Relaxed structures from a DFT study of an adatom of Mg on free-standing monolayer 2H-WSe2

They can include metastable forms and reference structures, such as a clean host or a free molecule. Learned potentials proposed many of the starting structures, and made any amorphous part.

A slab (MgSe72W36, charge -1, net moment 1 μB), relaxed in r2SCAN+rVV10:
109
Lattice="19.7951 0 0 -9.8975 17.143 0 0 0 19" pbc="T T F"
Se 0 1.905 6.596
Se 3.299 1.906 6.589
Se 6.599 1.905 6.586
Se 9.899 1.906 6.589
Se 13.197 1.905 6.596
Se 16.496 1.895 6.611
Se -1.649 4.757 6.596
Se 1.65 4.762 6.589
Se 4.949 4.763 6.586
Se 8.248 4.763 6.586
Se 11.548 4.762 6.589
Se 14.847 4.757 6.596
Se -3.299 7.616 6.591
Se 0.001 7.619 6.589
Se 3.299 7.62 6.586
Se 6.599 7.62 6.587
Se 9.899 7.62 6.586
Se 13.197 7.619 6.589
Se -4.948 10.477 6.589
Se -1.649 10.477 6.589
Se 1.651 10.478 6.589
Se 4.95 10.477 6.589
Se 8.248 10.478 6.589
Se 11.547 10.478 6.589
Se -6.602 13.336 6.591
Se -3.299 13.334 6.589
Se 0.004 13.336 6.591
Se 3.305 13.338 6.596
Se 6.599 13.334 6.597
Se 9.893 13.338 6.596
Se -8.253 16.194 6.596
Se -4.949 16.192 6.589
Se -1.648 16.192 6.589
Se 1.655 16.194 6.596
Se 4.959 16.197 6.611
Se 8.239 16.197 6.611
W 4.951 2.858 8.249
W 8.247 2.858 8.249
W 3.3 5.716 8.249
W 6.599 5.715 8.248
W 9.897 5.716 8.249
W 1.651 8.572 8.25
W 4.948 8.571 8.249
W 8.249 8.571 8.249
W 0.002 0.008 8.262
W 3.301 0.002 8.253
W 6.599 0.001 8.25
W 9.896 0.002 8.253
W 13.196 0.008 8.262
W 16.496 0.001 8.288
W -1.642 2.856 8.262
W 1.654 2.86 8.254
W 11.544 2.86 8.253
W 14.839 2.856 8.262
W -3.299 5.713 8.256
W 0.003 5.715 8.253
W 13.195 5.715 8.253
W -4.948 8.571 8.251
W -1.649 8.571 8.251
W 11.547 8.572 8.25
W -6.598 11.43 8.251
W -3.299 11.429 8.25
W 0.001 11.43 8.251
W 3.3 11.427 8.253
W 6.599 11.425 8.254
W 9.897 11.427 8.253
W -8.249 14.288 8.256
W -4.949 14.287 8.251
W -1.648 14.287 8.251
W 1.652 14.288 8.256
W 4.955 14.282 8.262
W 8.243 14.282 8.262
Se 0.012 1.912 9.928
Se 3.304 1.908 9.915
Se 6.599 1.906 9.913
Se 9.894 1.908 9.915
Se 13.185 1.912 9.928
Se 16.496 1.921 9.938
Se -1.646 4.768 9.92
Se 1.654 4.765 9.915
Se 4.951 4.763 9.911
Se 8.247 4.763 9.911
Se 11.543 4.765 9.915
Se 14.844 4.768 9.919
Se -3.299 7.62 9.915
Se 0.002 7.622 9.913
Se 3.3 7.62 9.912
Se 6.599 7.618 9.911
Se 9.898 7.619 9.913
Se 13.196 7.622 9.914
Se -4.948 10.477 9.913
Se -1.65 10.477 9.913
Se 1.649 10.475 9.913
Se 4.949 10.472 9.915
Se 8.248 10.472 9.915
Se 11.548 10.475 9.914
Se -6.597 13.334 9.915
Se -3.299 13.334 9.913
Se 0 13.334 9.915
Se 3.297 13.329 9.919
Se 6.599 13.32 9.928
Se 9.901 13.329 9.92
Se -8.242 16.192 9.92
Se -4.946 16.192 9.914
Se -1.651 16.192 9.914
Se 1.644 16.192 9.919
Se 4.936 16.184 9.939
Se 8.262 16.184 9.939
Mg 16.494 0 12.414

A slab (MgSe72W36, charge -1, net moment 1 μB), relaxed in r2SCAN+rVV10:
109
Lattice="19.7951 0 0 -9.8975 17.143 0 0 0 19" pbc="T T F"
Se -0.003 1.904 6.589
Se 3.297 1.904 6.582
Se 6.596 1.904 6.58
Se 9.896 1.904 6.582
Se 13.196 1.904 6.589
Se 16.494 1.894 6.604
Se -1.651 4.755 6.589
Se 1.647 4.761 6.582
Se 4.947 4.761 6.579
Se 8.247 4.761 6.579
Se 11.545 4.761 6.582
Se 14.844 4.755 6.589
Se -3.301 7.615 6.584
Se -0.002 7.617 6.582
Se 3.298 7.619 6.58
Se 6.596 7.619 6.579
Se 9.896 7.618 6.58
Se 13.196 7.617 6.582
Se -4.951 10.475 6.582
Se -1.651 10.475 6.582
Se 1.648 10.477 6.582
Se 4.947 10.475 6.582
Se 8.246 10.476 6.582
Se 11.544 10.476 6.582
Se -6.603 13.335 6.584
Se -3.301 13.334 6.581
Se 0.001 13.334 6.584
Se 3.303 13.336 6.589
Se 6.596 13.333 6.589
Se 9.89 13.335 6.589
Se -8.255 16.193 6.589
Se -4.952 16.19 6.582
Se -1.65 16.19 6.582
Se 1.653 16.193 6.589
Se 4.956 16.194 6.604
Se 8.238 16.195 6.603
W 3.299 0.001 8.246
W 6.597 -0.001 8.243
W 9.894 0.001 8.246
W 1.651 2.859 8.246
W 4.948 2.857 8.242
W 8.245 2.857 8.242
W 11.542 2.858 8.246
W 0.001 5.714 8.246
W 3.299 5.714 8.242
W 6.597 5.713 8.241
W 9.895 5.714 8.242
W 13.193 5.714 8.246
W 16.494 5.711 8.249
W -1.651 8.57 8.244
W 1.648 8.571 8.243
W 4.947 8.57 8.242
W 8.246 8.57 8.242
W 11.545 8.57 8.243
W 14.844 8.57 8.244
W -3.301 11.428 8.243
W -0.002 11.428 8.244
W 3.298 11.426 8.246
W 6.597 11.423 8.246
W 9.895 11.425 8.246
W 13.195 11.428 8.244
W -4.951 14.285 8.244
W -1.651 14.285 8.244
W 1.649 14.286 8.249
W 11.544 14.286 8.249
W 0 0.006 8.254
W 13.194 0.006 8.255
W 16.495 -0.001 8.28
W -1.645 2.854 8.255
W 14.838 2.854 8.255
W 4.952 14.28 8.255
W 8.241 14.28 8.255
Se 0.009 1.91 9.92
Se 3.302 1.906 9.907
Se 6.596 1.905 9.905
Se 9.891 1.906 9.907
Se 13.184 1.91 9.92
Se 16.494 1.92 9.931
Se -1.647 4.766 9.912
Se 1.652 4.764 9.908
Se 4.948 4.761 9.904
Se 8.245 4.762 9.904
Se 11.541 4.764 9.908
Se 14.841 4.765 9.912
Se -3.301 7.62 9.907
Se -0.001 7.619 9.907
Se 3.299 7.618 9.905
Se 6.596 7.617 9.904
Se 9.895 7.618 9.905
Se 13.194 7.62 9.906
Se -4.95 10.475 9.906
Se -1.651 10.476 9.906
Se 1.647 10.474 9.907
Se 4.947 10.47 9.908
Se 8.247 10.471 9.908
Se 11.546 10.474 9.906
Se -6.599 13.332 9.907
Se -3.301 13.333 9.906
Se -0.003 13.332 9.907
Se 3.295 13.327 9.912
Se 6.596 13.32 9.92
Se 9.898 13.327 9.912
Se -8.244 16.191 9.912
Se -4.949 16.189 9.906
Se -1.653 16.19 9.906
Se 1.642 16.191 9.912
Se 4.933 16.181 9.931
Se 8.261 16.182 9.93
Mg 6.598 17.14 12.421

A slab (MgSe72W36, charge -1, net moment 3 μB), relaxed in r2SCAN+rVV10:
109
Lattice="19.7951 0 0 -9.8975 17.143 0 0 0 19" pbc="T T F"
Se 0.01 1.901 6.932
Se 3.297 1.907 6.94
Se 6.598 1.905 6.923
Se 9.894 1.908 6.939
Se 13.185 1.906 6.935
Se -1.65 4.758 6.946
Se 1.652 4.762 6.928
Se 4.948 4.763 6.928
Se 8.247 4.763 6.922
Se 11.542 4.765 6.934
Se 14.842 4.766 6.933
Se -3.299 7.616 6.93
Se -0.001 7.618 6.934
Se 3.3 7.618 6.925
Se 6.597 7.62 6.93
Se 9.897 7.619 6.924
Se 13.194 7.621 6.934
Se -4.95 10.478 6.929
Se -1.649 10.477 6.924
Se 1.65 10.478 6.931
Se 4.95 10.476 6.928
Se 8.246 10.477 6.935
Se 11.549 10.478 6.923
Se -6.6 13.335 6.929
Se -3.3 13.335 6.931
Se 0.003 13.334 6.93
Se 3.304 13.337 6.95
Se 6.602 13.328 6.938
Se -8.251 16.196 6.945
Se -4.947 16.19 6.924
Se -1.652 16.192 6.931
Se 1.648 16.194 6.935
Se 16.489 1.903 6.997
Se 9.89 13.336 6.95
Se 4.949 16.198 6.984
Se 8.253 16.192 6.963
W 0.011 0.02 8.615
W 6.591 0.004 8.59
W 13.155 0.025 8.614
W -1.592 2.859 8.613
W 1.643 2.867 8.602
W 4.96 2.859 8.59
W 8.234 2.866 8.59
W 11.548 2.863 8.601
W 14.783 2.889 8.613
W 0.013 5.711 8.596
W 3.297 5.716 8.591
W 6.602 5.71 8.588
W 9.887 5.719 8.59
W 13.198 5.713 8.596
W 16.484 5.719 8.601
W -4.941 8.574 8.591
W -1.658 8.58 8.591
W 1.658 8.571 8.59
W 4.942 8.575 8.59
W 8.255 8.568 8.59
W 11.537 8.58 8.589
W -3.294 11.424 8.589
W -0.006 11.43 8.591
W 3.305 11.414 8.596
W 6.592 11.423 8.601
W 9.908 11.413 8.596
W 13.192 11.43 8.591
W -8.236 14.286 8.601
W -4.955 14.292 8.591
W -1.644 14.284 8.591
W 1.636 14.297 8.601
W 4.972 14.258 8.615
W 8.23 14.277 8.615
W -6.583 17.135 8.596
W -0.001 17.136 8.596
W 6.625 17.115 8.637
Se 0.001 7.625 10.249
Se 6.597 7.617 10.248
Se 13.192 7.627 10.249
Se -3.3 13.333 10.248
Se 0.029 1.913 10.291
Se 3.309 1.908 10.251
Se 6.598 1.905 10.256
Se 9.883 1.91 10.251
Se 13.166 1.918 10.287
Se 16.49 1.961 10.253
Se -1.642 4.78 10.26
Se 1.659 4.771 10.263
Se 4.951 4.764 10.25
Se 8.244 4.765 10.256
Se 11.535 4.774 10.256
Se 14.834 4.789 10.274
Se -3.299 7.627 10.258
Se 3.3 7.618 10.254
Se 9.897 7.619 10.255
Se -4.948 10.479 10.25
Se -1.65 10.478 10.256
Se 1.645 10.473 10.253
Se 4.946 10.465 10.263
Se 8.251 10.467 10.255
Se 11.553 10.473 10.26
Se -6.591 13.329 10.259
Se -0.006 13.329 10.258
Se 3.287 13.319 10.258
Se 6.601 13.305 10.286
Se 9.908 13.317 10.257
Se -8.226 16.191 10.263
Se -4.94 16.189 10.259
Se -1.659 16.191 10.252
Se 1.623 16.189 10.273
Se 4.899 16.169 10.266
Se 8.305 16.162 10.293
Mg 16.484 0.035 12.078

A slab (MgSe72W36, charge -2), relaxed in r2SCAN+rVV10:
109
Lattice="19.7951 0 0 -9.8975 17.143 0 0 0 19" pbc="T T F"
Se 8.249 16.146 6.571
Se -0.005 1.898 6.722
Se 3.305 1.91 6.695
Se 6.6 1.902 6.692
Se 9.896 1.902 6.692
Se 13.191 1.91 6.695
Se 16.501 1.898 6.723
Se -1.649 4.735 6.718
Se 1.64 4.754 6.698
Se 4.952 4.764 6.697
Se 8.248 4.76 6.685
Se 11.544 4.765 6.697
Se 14.856 4.754 6.698
Se -3.298 7.608 6.706
Se -0.001 7.608 6.706
Se 3.297 7.616 6.696
Se 6.6 7.625 6.689
Se 9.896 7.625 6.689
Se 13.2 7.616 6.697
Se -4.946 10.477 6.698
Se -1.649 10.467 6.692
Se 1.648 10.477 6.698
Se 4.952 10.481 6.696
Se 8.248 10.482 6.689
Se 11.545 10.48 6.696
Se -6.605 13.342 6.692
Se -3.301 13.333 6.695
Se 0.003 13.333 6.695
Se 3.307 13.342 6.692
Se 6.603 13.348 6.698
Se 9.893 13.348 6.698
Se -8.287 16.225 6.74
Se -4.947 16.185 6.682
Se -1.649 16.188 6.692
Se 1.649 16.185 6.683
Se 4.988 16.226 6.74
W 3.343 0.017 8.362
W 13.153 0.018 8.362
W 18.146 2.849 8.397
W 1.679 2.863 8.366
W 4.955 2.856 8.357
W 8.248 2.859 8.354
W 11.542 2.856 8.358
W 14.816 2.864 8.366
W 0.004 5.702 8.374
W 3.291 5.712 8.36
W 6.613 5.721 8.354
W 9.884 5.721 8.354
W 13.206 5.711 8.36
W 16.493 5.703 8.374
W -1.649 8.57 8.366
W 1.653 8.571 8.361
W 4.951 8.569 8.356
W 8.248 8.575 8.354
W 11.545 8.569 8.356
W 14.843 8.571 8.361
W -6.601 11.438 8.357
W -3.288 11.426 8.358
W -0.01 11.426 8.359
W 3.303 11.438 8.357
W 6.605 11.434 8.357
W 9.892 11.434 8.357
W -4.954 14.288 8.357
W -1.649 14.284 8.356
W 1.655 14.288 8.357
W 4.952 14.282 8.361
W 8.248 14.34 8.363
W 11.545 14.282 8.36
W -3.304 17.133 8.356
W 0.006 17.133 8.356
W 6.771 17.092 8.372
W 9.726 17.093 8.372
Se 0.021 1.888 10.049
Se 3.318 1.909 10.031
Se 6.604 1.903 10.019
Se 9.892 1.903 10.019
Se 13.178 1.909 10.031
Se 16.475 1.888 10.048
Se 1.655 4.759 10.042
Se 4.959 4.766 10.017
Se 8.248 4.761 10.022
Se 11.537 4.766 10.017
Se 14.841 4.759 10.042
Se -3.302 7.621 10.029
Se 0.004 7.621 10.029
Se 3.302 7.618 10.022
Se 6.602 7.624 10.02
Se 9.895 7.625 10.02
Se 13.194 7.618 10.022
Se -4.948 10.48 10.02
Se -1.649 10.474 10.03
Se 1.65 10.48 10.02
Se 4.953 10.479 10.018
Se 8.248 10.48 10.023
Se 11.544 10.479 10.018
Se -6.603 13.34 10.025
Se -3.3 13.335 10.019
Se 0.002 13.335 10.02
Se 3.305 13.34 10.025
Se 6.601 13.342 10.024
Se 9.896 13.342 10.023
Se -8.277 16.217 9.991
Se -4.941 16.183 10.034
Se -1.649 16.189 10.019
Se 1.643 16.183 10.034
Se 4.978 16.217 9.991
Se -1.649 4.76 10.06
Se 8.249 16.137 10.175
Mg 18.151 2.575 12.429

A slab (MgSe72W36, charge -2), relaxed in r2SCAN+rVV10:
109
Lattice="19.7951 0 0 -9.8975 17.143 0 0 0 19" pbc="T T F"
Se -0.001 1.906 6.613
Se 3.3 1.911 6.604
Se 6.597 1.911 6.601
Se 9.9 1.911 6.601
Se 13.197 1.911 6.604
Se 16.498 1.906 6.613
Se -1.649 4.764 6.595
Se 1.65 4.769 6.607
Se 4.949 4.769 6.59
Se 8.248 4.772 6.604
Se 11.548 4.769 6.59
Se 14.847 4.769 6.607
Se -3.301 7.625 6.604
Se 0.003 7.625 6.603
Se 3.3 7.627 6.603
Se 6.601 7.627 6.603
Se 9.896 7.628 6.604
Se 13.197 7.627 6.603
Se -4.952 10.485 6.594
Se -1.649 10.486 6.606
Se 1.654 10.485 6.594
Se 4.955 10.489 6.615
Se 8.248 10.484 6.602
Se 11.542 10.489 6.616
Se -6.605 13.344 6.611
Se -3.299 13.341 6.603
Se 0 13.341 6.603
Se 3.306 13.344 6.611
Se 6.604 13.345 6.63
Se 9.892 13.345 6.63
Se -8.247 16.196 6.602
Se -4.95 16.2 6.607
Se -1.649 16.197 6.59
Se 1.652 16.2 6.607
Se 4.949 16.197 6.602
Se 8.248 16.192 6.636
W 0.026 0.003 8.277
W 3.29 0.007 8.266
W 6.614 0.003 8.26
W 9.884 0.003 8.26
W 13.207 0.006 8.266
W 16.471 0.003 8.277
W -1.649 2.875 8.269
W 1.653 2.861 8.266
W 4.949 2.876 8.26
W 8.248 2.861 8.258
W 11.548 2.876 8.26
W 14.844 2.861 8.265
W -3.285 5.717 8.263
W -0.013 5.717 8.262
W 3.314 5.718 8.261
W 6.584 5.718 8.26
W 9.913 5.718 8.26
W 13.183 5.718 8.261
W -4.95 8.59 8.262
W -1.649 8.575 8.261
W 1.652 8.59 8.262
W 4.95 8.572 8.265
W 8.248 8.585 8.266
W 11.547 8.572 8.265
W -6.584 11.434 8.268
W -3.314 11.433 8.262
W 0.016 11.433 8.262
W 3.286 11.434 8.268
W 6.618 11.426 8.277
W 9.878 11.426 8.277
W -8.243 14.312 8.276
W -4.947 14.29 8.265
W -1.649 14.305 8.261
W 1.649 14.29 8.265
W 4.944 14.312 8.276
W 8.249 14.288 8.3
Se 0.003 1.918 9.929
Se 3.306 1.915 9.924
Se 6.599 1.912 9.918
Se 9.898 1.912 9.918
Se 13.191 1.915 9.924
Se 16.494 1.918 9.929
Se -1.649 4.771 9.934
Se 1.652 4.773 9.919
Se 4.95 4.768 9.931
Se 8.248 4.77 9.915
Se 11.547 4.768 9.931
Se 14.845 4.773 9.919
Se -3.3 7.626 9.92
Se 0.002 7.626 9.92
Se 3.297 7.624 9.922
Se 6.6 7.621 9.923
Se 9.897 7.621 9.924
Se 13.2 7.625 9.922
Se -4.946 10.482 9.934
Se -1.649 10.486 9.916
Se 1.648 10.482 9.933
Se 4.945 10.479 9.925
Se 8.248 10.468 9.949
Se 11.552 10.48 9.926
Se -6.591 13.341 9.93
Se -3.295 13.341 9.921
Se -0.004 13.341 9.921
Se 3.293 13.341 9.929
Se 6.581 13.332 9.947
Se 9.915 13.332 9.947
Se -8.234 16.204 9.949
Se -4.944 16.202 9.92
Se -1.649 16.198 9.93
Se 1.646 16.202 9.92
Se 4.936 16.204 9.949
Se 8.248 16.217 9.943
Mg 8.245 14.293 12.41

A slab (MgSe72W36, charge -2), relaxed in r2SCAN+rVV10:
109
Lattice="19.7951 0 0 -9.8975 17.143 0 0 0 19" pbc="T T F"
Se -0.003 1.901 6.597
Se 3.292 1.902 6.59
Se 6.596 1.901 6.584
Se 9.892 1.901 6.591
Se 13.197 1.901 6.596
Se 16.491 1.893 6.615
Se -1.654 4.754 6.6
Se 1.645 4.758 6.575
Se 4.944 4.761 6.588
Se 8.244 4.759 6.572
Se 11.543 4.761 6.592
Se 14.843 4.753 6.582
Se -3.301 7.611 6.589
Se -0.007 7.614 6.591
Se 3.297 7.616 6.586
Se 6.593 7.616 6.586
Se 9.896 7.616 6.584
Se 13.191 7.615 6.589
Se -4.953 10.475 6.59
Se -1.653 10.473 6.575
Se 1.646 10.477 6.592
Se 4.945 10.474 6.575
Se 8.242 10.477 6.592
Se 11.542 10.474 6.574
Se -6.604 13.332 6.59
Se -3.304 13.331 6.588
Se 0.002 13.332 6.589
Se 3.299 13.334 6.598
Se 6.597 13.331 6.595
Se 9.885 13.334 6.599
Se -8.259 16.194 6.6
Se -4.954 16.188 6.575
Se -1.653 16.19 6.59
Se 1.65 16.191 6.582
Se 4.953 16.194 6.616
Se 8.236 16.192 6.598
W 4.949 2.851 8.245
W 8.239 2.869 8.245
W 11.543 2.853 8.25
W 0.014 5.704 8.25
W 3.281 5.706 8.245
W 6.609 5.705 8.243
W 9.876 5.709 8.244
W 13.208 5.706 8.249
W -1.657 8.583 8.247
W 1.649 8.566 8.246
W 4.944 8.582 8.245
W 8.247 8.564 8.245
W 11.54 8.583 8.245
W 14.845 8.565 8.246
W -3.289 11.419 8.245
W -0.02 11.423 8.247
W 3.312 11.417 8.25
W 9.908 11.416 8.249
W 13.178 11.421 8.246
W -4.954 14.298 8.246
W -1.65 14.28 8.246
W -6.584 17.136 8.249
W -3.318 17.137 8.245
W 0.009 17.133 8.249
W 13.173 -0.001 8.259
W 19.775 0 8.26
W -1.643 2.848 8.261
W 1.647 2.872 8.251
W 14.833 2.87 8.259
W 16.475 5.706 8.253
W 6.578 11.419 8.25
W 1.645 14.3 8.253
W 4.955 14.273 8.26
W 8.235 14.294 8.26
W 11.544 14.281 8.252
W 6.612 17.132 8.283
Se 0.01 1.908 9.923
Se 3.298 1.904 9.906
Se 6.596 1.902 9.905
Se 9.887 1.903 9.904
Se 13.184 1.908 9.921
Se 16.49 1.917 9.929
Se -1.651 4.767 9.91
Se 1.65 4.763 9.922
Se 4.946 4.762 9.901
Se 8.243 4.76 9.916
Se 11.539 4.764 9.903
Se 14.838 4.765 9.927
Se -3.302 7.617 9.908
Se -0.005 7.617 9.904
Se 3.298 7.615 9.904
Se 6.593 7.614 9.902
Se 9.895 7.615 9.905
Se 13.19 7.618 9.904
Se -4.953 10.475 9.902
Se -1.654 10.474 9.918
Se 1.644 10.474 9.903
Se 4.944 10.468 9.921
Se 8.243 10.47 9.904
Se 11.545 10.471 9.919
Se -6.599 13.329 9.907
Se -3.305 13.33 9.903
Se -0.003 13.33 9.908
Se 3.291 13.325 9.912
Se 6.597 13.317 9.924
Se 9.894 13.324 9.91
Se -8.246 16.191 9.909
Se -4.95 16.187 9.919
Se -1.657 16.19 9.903
Se 1.638 16.189 9.926
Se 4.931 16.182 9.927
Se 8.258 16.179 9.946
Mg 6.588 17.127 12.428

A slab (MgSe72W36, charge -2), relaxed in r2SCAN+rVV10:
109
Lattice="19.7951 0 0 -9.8975 17.143 0 0 0 19" pbc="T T F"
Se 0 1.905 6.588
Se 3.299 1.908 6.592
Se 6.598 1.906 6.578
Se 9.9 1.908 6.592
Se 13.197 1.905 6.588
Se 16.497 1.9 6.618
Se -1.65 4.758 6.592
Se 1.651 4.764 6.588
Se 4.948 4.764 6.582
Se 8.25 4.764 6.585
Se 11.547 4.763 6.585
Se 14.848 4.758 6.596
Se -3.299 7.617 6.582
Se 0.001 7.621 6.592
Se 3.299 7.62 6.578
Se 6.599 7.623 6.589
Se 9.898 7.62 6.578
Se 13.198 7.621 6.592
Se -4.95 10.478 6.584
Se -1.647 10.478 6.587
Se 1.65 10.48 6.584
Se 4.951 10.48 6.588
Se 8.247 10.479 6.585
Se 11.548 10.48 6.588
Se -6.602 13.336 6.582
Se -3.298 13.338 6.591
Se 0.003 13.337 6.582
Se 3.306 13.34 6.601
Se 6.598 13.335 6.589
Se 9.893 13.34 6.601
Se -8.254 16.196 6.592
Se -4.948 16.194 6.588
Se -1.649 16.193 6.585
Se 1.657 16.196 6.596
Se 4.955 16.197 6.609
Se 8.242 16.197 6.612
W 6.602 0.009 8.245
W 1.641 2.86 8.25
W 4.962 2.862 8.244
W 8.236 2.858 8.245
W -0.001 5.71 8.249
W 3.303 5.723 8.244
W 6.596 5.71 8.243
W 9.9 5.723 8.245
W 13.191 5.71 8.249
W -4.937 8.575 8.246
W -1.661 8.572 8.246
W 1.662 8.576 8.245
W 4.937 8.571 8.245
W 8.26 8.575 8.245
W 11.535 8.572 8.245
W -6.596 11.437 8.246
W -3.302 11.424 8.245
W 0.004 11.437 8.246
W 3.297 11.421 8.249
W 9.894 11.421 8.249
W -4.961 14.287 8.246
W -1.637 14.29 8.246
W -6.6 17.14 8.249
W -0.004 17.14 8.249
W 0.007 0.015 8.26
W 13.197 0.015 8.26
W -1.627 2.861 8.259
W 11.557 2.864 8.25
W 14.824 2.856 8.26
W -3.295 5.721 8.252
W 6.602 11.432 8.25
W -8.236 14.292 8.253
W 1.639 14.288 8.253
W 4.967 14.285 8.26
W 8.23 14.281 8.26
W 6.595 17.137 8.282
Se 0.012 1.912 9.929
Se 3.304 1.91 9.903
Se 6.598 1.907 9.911
Se 9.894 1.911 9.903
Se 13.184 1.912 9.93
Se 16.497 1.925 9.924
Se -1.646 4.77 9.916
Se 1.655 4.768 9.908
Se 4.949 4.765 9.906
Se 8.248 4.765 9.903
Se 11.542 4.767 9.911
Se 14.844 4.77 9.913
Se -3.299 7.622 9.914
Se 0.002 7.624 9.902
Se 3.3 7.62 9.911
Se 6.599 7.621 9.899
Se 9.897 7.62 9.911
Se 13.196 7.624 9.902
Se -4.949 10.479 9.907
Se -1.648 10.479 9.904
Se 1.648 10.477 9.909
Se 4.95 10.474 9.907
Se 8.248 10.473 9.911
Se 11.55 10.477 9.906
Se -6.597 13.334 9.915
Se -3.298 13.337 9.901
Se -0.002 13.334 9.914
Se 3.297 13.331 9.909
Se 6.598 13.321 9.929
Se 9.902 13.331 9.909
Se -8.241 16.193 9.917
Se -4.945 16.193 9.906
Se -1.653 16.193 9.909
Se 1.644 16.193 9.913
Se 4.934 16.185 9.934
Se 8.264 16.185 9.93
Mg 16.498 0.022 12.422

A slab (MgSe72W36, charge +2), relaxed in HSE06:
109
Lattice="19.7233 0 0 -9.8616 17.0809 0 0 0 19" pbc="T T F"
Se 9.862 1.9 7.041
Se 8.219 4.745 7.04
Se 11.505 4.745 7.04
Se -3.289 7.589 7.045
Se 3.289 7.589 7.045
Se 6.577 7.59 7.041
Se 9.862 7.591 7.04
Se 13.147 7.59 7.041
Se -4.934 10.438 7.045
Se -1.645 10.437 7.042
Se 1.645 10.437 7.041
Se 4.934 10.438 7.045
Se 0 13.287 7.041
Se -1.645 16.134 7.045
Se 1.645 16.134 7.045
Se 0 1.894 7.125
Se 3.29 1.9 7.078
Se 6.573 1.901 7.054
Se 13.15 1.901 7.054
Se 16.433 1.9 7.078
Se -1.648 4.735 7.072
Se 1.648 4.735 7.072
Se 4.933 4.742 7.054
Se 14.791 4.742 7.054
Se 0 7.581 7.052
Se 8.222 10.438 7.054
Se 11.502 10.438 7.054
Se -6.585 13.286 7.072
Se -3.296 13.29 7.052
Se 3.296 13.29 7.052
Se 6.585 13.286 7.071
Se 9.862 13.281 7.078
Se -8.221 16.134 7.125
Se -4.937 16.14 7.072
Se 4.937 16.14 7.072
Se 8.221 16.134 7.125
W 6.585 0.003 8.719
W 9.862 0.003 8.706
W 13.139 0.003 8.719
W 4.941 2.853 8.73
W 8.223 2.851 8.708
W 11.501 2.851 8.708
W 14.782 2.853 8.73
W 0 5.691 8.729
W 3.296 5.701 8.719
W 6.58 5.695 8.708
W 9.862 5.693 8.703
W 13.143 5.695 8.708
W 16.428 5.701 8.719
W -1.646 8.54 8.707
W 1.646 8.54 8.707
W 4.934 8.539 8.706
W 8.22 8.534 8.708
W 11.504 8.535 8.708
W 14.79 8.539 8.706
W -3.288 11.385 8.707
W 0 11.387 8.703
W 3.288 11.385 8.707
W 6.573 11.376 8.719
W 9.862 11.375 8.73
W 13.151 11.376 8.719
W -4.933 14.235 8.729
W -1.642 14.236 8.707
W 1.643 14.236 8.707
W 4.933 14.235 8.729
W 0 0 8.782
W 3.312 0.021 8.758
W 16.411 0.021 8.758
W 1.674 2.858 8.758
W 18.049 2.858 8.758
W 8.224 14.202 8.758
W 11.5 14.202 8.758
Se 3.325 1.919 10.416
Se 6.597 1.903 10.382
Se 9.862 1.9 10.37
Se 13.127 1.903 10.382
Se 16.399 1.919 10.416
Se 0 1.978 10.415
Se 8.224 4.748 10.37
Se 11.5 4.748 10.37
Se -1.661 4.783 10.396
Se 1.661 4.783 10.396
Se 4.947 4.761 10.382
Se 14.777 4.761 10.382
Se -3.292 7.604 10.374
Se 0 7.604 10.375
Se 3.292 7.604 10.374
Se 6.576 7.59 10.37
Se 9.862 7.585 10.37
Se 13.147 7.59 10.371
Se -4.922 10.428 10.374
Se -1.641 10.44 10.368
Se 1.641 10.44 10.368
Se 4.923 10.428 10.374
Se 8.211 10.416 10.382
Se 11.512 10.416 10.382
Se 9.862 13.242 10.415
Se -6.55 13.251 10.396
Se -3.276 13.279 10.375
Se 0 13.282 10.368
Se 3.276 13.279 10.375
Se 6.55 13.251 10.396
Se -8.149 16.092 10.415
Se -4.889 16.128 10.396
Se -1.631 16.13 10.374
Se 1.631 16.13 10.374
Se 4.889 16.128 10.396
Se 8.149 16.092 10.415
Mg 0 0 11.96
